Relaxed surfaces of BaPb2Bi2 (I4/mmm)

Miller indices refer to the conventional cell with roughly a = 4.8 Å, c = 15.4 Å. A slab's termination, or an adsorbate's site, needn't be the most stable one. Unless it was free, the lattice is the bulk crystal's, which may come from another functional.

A (105) slab (6 Ba, 12 Bi and 12 Pb atoms), relaxed in r2SCAN+rVV10:
30
Lattice="4.7814 0 0 -2.3907 14.3646 0 0 0 30.3833" pbc="T T F"
Pb 2.391 7.173 8.405
Bi 0 1.266 8.502
Bi 2.391 10.185 8.57
Ba 0 12.925 8.83
Pb 0 5.133 9.268
Pb 2.391 2.481 10.161
Ba 0 8.867 11.138
Bi 2.391 5.886 11.302
Bi 2.391 11.644 11.264
Pb 0 0.566 11.625
Pb 0 13.254 13.274
Bi 2.391 2.174 13.782
Bi 2.391 7.867 13.838
Ba 0 4.92 14.069
Pb 2.391 11.098 14.502
Pb 0 8.999 15.882
Ba 0 0.813 16.314
Bi 0 12.231 16.545
Bi 2.391 3.559 16.601
Pb 2.391 6.844 17.11
Pb 0 5.167 18.758
Bi 0 8.454 19.119
Bi 0 14.211 19.081
Ba 2.391 11.23 19.246
Pb 2.391 3.252 20.222
Pb 0 0.6 21.115
Ba 2.391 7.173 21.554
Bi 0 9.912 21.813
Bi 0 4.467 21.882
Pb 0 12.924 21.979

A (116) slab (6 Ba, 12 Bi and 12 Pb atoms), relaxed in r2SCAN+rVV10:
30
Lattice="6.762 0 0 0 12.8971 0 0 0 27.9585" pbc="T T F"
Bi 0 6.414 8.458
Pb 1.703 9.159 8.965
Pb 5.059 9.159 8.965
Ba 0 2.657 9.09
Bi 0 11.896 9.434
Bi 3.381 3.145 9.826
Pb 1.766 5.91 10.946
Pb 4.996 5.91 10.946
Ba 3.381 12.566 10.953
Bi 3.381 8.814 11.656
Bi 0 0.457 12.115
Pb 1.703 3.143 12.656
Pb 5.059 3.143 12.656
Ba 0 9.817 12.91
Bi 0 6.167 13.847
Bi 3.381 10.854 14.112
Ba 3.381 7.204 15.048
Pb 1.678 0.981 15.303
Pb 5.084 0.981 15.303
Bi 3.381 3.667 15.844
Bi 0 8.207 16.303
Ba 0 4.456 17.005
Pb 1.615 11.111 17.012
Pb 5.147 11.111 17.012
Bi 0 0.979 18.133
Bi 3.381 5.125 18.524
Ba 3.381 1.467 18.868
Pb 1.678 7.863 18.994
Pb 5.084 7.863 18.994
Bi 3.381 10.608 19.5

A (001) slab (4 Ba, 8 Bi and 8 Pb atoms), relaxed in r2SCAN+rVV10:
20
Lattice="4.7814 0 0 0 9.5629 0 0 0 31.7316" pbc="T T F"
Pb 2.391 0.392 8.321
Pb 0 2.541 8.571
Bi 0 4.994 10.308
Bi 0 9.473 10.358
Ba 2.391 2.492 11.837
Ba 2.391 7.224 12.002
Bi 0 4.805 13.341
Bi 0 0.106 13.574
Pb 0 2.504 15.744
Pb 2.391 4.843 15.679
Pb 2.391 9.449 15.988
Pb 0 7.11 16.053
Bi 2.391 2.285 18.157
Bi 2.391 7.148 18.391
Ba 0 4.73 19.73
Ba 0 9.462 19.895
Bi 2.391 2.48 21.374
Bi 2.391 6.959 21.424
Pb 2.391 9.412 23.161
Pb 0 1.999 23.411

A (114) slab (6 Ba, 12 Bi and 12 Pb atoms), relaxed in r2SCAN+rVV10 with the first 10 atoms held:
30
Lattice="6.762 0 0 3.381 10.4489 0 0 0 30.2534" pbc="T T F"
Bi 6.762 2.889 13.055
Pb 5.071 5.827 13.332
Pb 8.452 5.827 13.332
Bi 6.762 8.766 13.609
Ba 3.381 9.958 14.621
Bi 3.381 0.701 15.633
Pb 1.69 3.639 15.91
Pb 5.071 3.639 15.91
Bi 3.381 6.578 16.186
Ba 6.762 7.77 17.198
Pb 1.66 0.271 8.22
Pb 5.102 0.271 8.22
Bi 3.381 2.895 8.192
Bi 6.762 8.009 8.185
Ba 6.762 4.119 9.568
Bi 3.381 4.979 10.474
Pb 5.019 7.909 10.759
Pb 8.505 7.909 10.759
Bi 6.762 0.43 10.941
Ba 3.381 1.724 12.031
Bi 3.381 9.045 18.117
Pb 1.753 1.704 18.719
Pb 5.009 1.704 18.719
Bi 6.762 4.542 18.713
Ba 3.381 5.606 19.767
Pb 5.159 9.376 20.702
Pb 8.365 9.376 20.702
Bi 6.762 6.52 21.093
Bi 3.381 2.337 21.416
Ba 6.762 2.942 21.937

A (107) slab (6 Ba, 12 Bi and 12 Pb atoms), relaxed in r2SCAN+rVV10 with the first 10 atoms held:
30
Lattice="4.7814 0 0 -2.3907 18.5342 0 0 0 27.1026" pbc="T T F"
Pb 0 11.611 12.01
Bi 2.391 16.969 12.14
Ba 2.391 1.265 12.524
Bi 0 4.096 12.908
Pb 2.391 9.453 13.038
Pb 0 7.294 14.065
Bi 2.391 12.651 14.195
Ba 0 15.482 14.579
Bi 2.391 18.313 14.963
Pb 2.391 5.135 15.093
Bi 0 7.465 8.066
Pb 2.389 1.709 8.361
Ba 2.392 10.116 8.604
Bi -0.001 12.887 8.986
Pb 2.39 18.263 9.248
Pb 0 16.061 9.756
Bi 0 2.939 10.012
Ba 2.391 5.757 10.322
Bi 0.002 8.491 10.863
Pb 2.39 13.786 10.865
Pb 0.001 2.961 16.238
Bi 2.389 8.256 16.24
Ba 0 10.99 16.78
Bi 2.391 13.808 17.09
Pb 2.391 0.686 17.346
Pb 2.392 17.018 17.855
Bi 2.391 3.86 18.117
Ba -0.001 6.63 18.498
Pb 0.002 15.038 18.742
Bi 2.39 9.282 19.037
